Relaxed structures: Fe(110) on Ga2O3(100) (β-gallia structure)

The metal film is strained to fit the substrate, and the learned potential PET-MAD placed it. DFT then relaxed the substrate's upper half and the film's two nearest planes, with the rest of the film rigid.

The substrate's slab alone (32 Ga and 48 O atoms), relaxed in r2SCAN+rVV10:
80
Lattice="0 5.7942 0 -12.129 0 0 0 0 28.703" pbc="T T F"
O -12.127 3.113 5.521
O -9.095 3.113 5.521
O -6.063 3.113 5.521
O -3.031 3.113 5.521
O -9.098 5.622 5.5
O -6.066 5.622 5.5
O -3.034 5.622 5.5
O -0.001 5.622 5.5
Ga -10.614 4.371 5.765
Ga -7.582 4.371 5.765
Ga -4.549 4.371 5.765
Ga -1.517 4.371 5.765
Ga -9.096 1.465 6.404
Ga -6.063 1.465 6.404
Ga -3.031 1.465 6.404
Ga 0.001 1.465 6.404
O -10.612 1.456 7.475
O -7.58 1.456 7.475
O -4.548 1.456 7.475
O -1.515 1.456 7.475
O -10.612 4.403 7.658
O -7.58 4.403 7.658
O -4.548 4.403 7.658
O -1.515 4.403 7.658
Ga -9.096 4.366 8.669
Ga -6.064 4.366 8.669
Ga -3.031 4.366 8.669
Ga 0.001 4.366 8.669
Ga -10.613 1.556 9.451
Ga -7.581 1.556 9.451
Ga -4.548 1.556 9.451
Ga -1.516 1.556 9.451
O -9.097 2.764 9.529
O -6.065 2.764 9.529
O -3.032 2.764 9.529
O 0 2.764 9.529
O -9.097 0.158 9.618
O -6.065 0.158 9.618
O -3.032 0.158 9.618
O 0 0.158 9.618
O -10.614 1.33 11.445
O -7.582 1.33 11.445
O -4.55 1.33 11.445
O -1.518 1.33 11.445
O -10.615 4.547 11.51
O -7.582 4.547 11.51
O -4.55 4.547 11.51
O -1.518 4.547 11.51
Ga -9.099 5.748 11.637
Ga -6.066 5.748 11.637
Ga -3.034 5.748 11.637
Ga -0.002 5.748 11.637
Ga -10.614 2.938 12.362
Ga -7.582 2.938 12.362
Ga -4.55 2.938 12.362
Ga -1.517 2.938 12.362
O -9.098 2.902 13.379
O -6.066 2.902 13.379
O -3.034 2.902 13.379
O -0.001 2.902 13.379
O -9.1 0.044 13.585
O -6.067 0.044 13.585
O -3.035 0.044 13.585
O -0.003 0.044 13.585
Ga -10.616 0.032 14.648
Ga -7.584 0.032 14.648
Ga -4.551 0.032 14.648
Ga -1.519 0.032 14.648
Ga -9.099 2.922 15.269
Ga -6.067 2.922 15.269
Ga -3.035 2.922 15.269
Ga -0.003 2.922 15.269
O -10.615 1.671 15.533
O -7.583 1.671 15.533
O -4.551 1.671 15.533
O -1.519 1.671 15.533
O -10.615 4.178 15.514
O -7.583 4.178 15.514
O -4.551 4.178 15.514
O -1.519 4.178 15.514

The strained film alone (48 Fe atoms), relaxed in r2SCAN+rVV10:
48
Lattice="0 5.7942 0 -12.129 0 0 0 0 28.703" pbc="T T F"
Fe -10.762 1.092 17.884
Fe -6.719 1.092 17.884
Fe -2.676 1.092 17.884
Fe -8.74 2.541 17.884
Fe -4.697 2.541 17.884
Fe -0.654 2.541 17.884
Fe -10.762 3.989 17.884
Fe -6.719 3.989 17.884
Fe -2.676 3.989 17.884
Fe -8.74 5.438 17.884
Fe -4.697 5.438 17.884
Fe -0.654 5.438 17.884
Fe -8.743 1.092 19.854
Fe -4.7 1.092 19.854
Fe -0.657 1.092 19.854
Fe -10.764 2.541 19.854
Fe -6.721 2.541 19.854
Fe -2.678 2.541 19.854
Fe -8.743 3.989 19.854
Fe -4.7 3.989 19.854
Fe -0.657 3.989 19.854
Fe -10.764 5.438 19.854
Fe -6.721 5.438 19.854
Fe -2.678 5.438 19.854
Fe -10.782 1.092 21.865
Fe -6.739 1.092 21.865
Fe -2.696 1.092 21.865
Fe -8.76 2.54 21.865
Fe -4.717 2.54 21.865
Fe -0.674 2.54 21.865
Fe -10.782 3.989 21.865
Fe -6.739 3.989 21.865
Fe -2.696 3.989 21.865
Fe -8.76 5.438 21.865
Fe -4.717 5.438 21.865
Fe -0.674 5.438 21.865
Fe -8.76 1.092 23.884
Fe -4.717 1.092 23.884
Fe -0.674 1.092 23.884
Fe -10.782 2.54 23.884
Fe -6.739 2.54 23.884
Fe -2.696 2.54 23.884
Fe -8.76 3.989 23.884
Fe -4.717 3.989 23.884
Fe -0.674 3.989 23.884
Fe -10.782 5.438 23.884
Fe -6.739 5.438 23.884
Fe -2.696 5.438 23.884
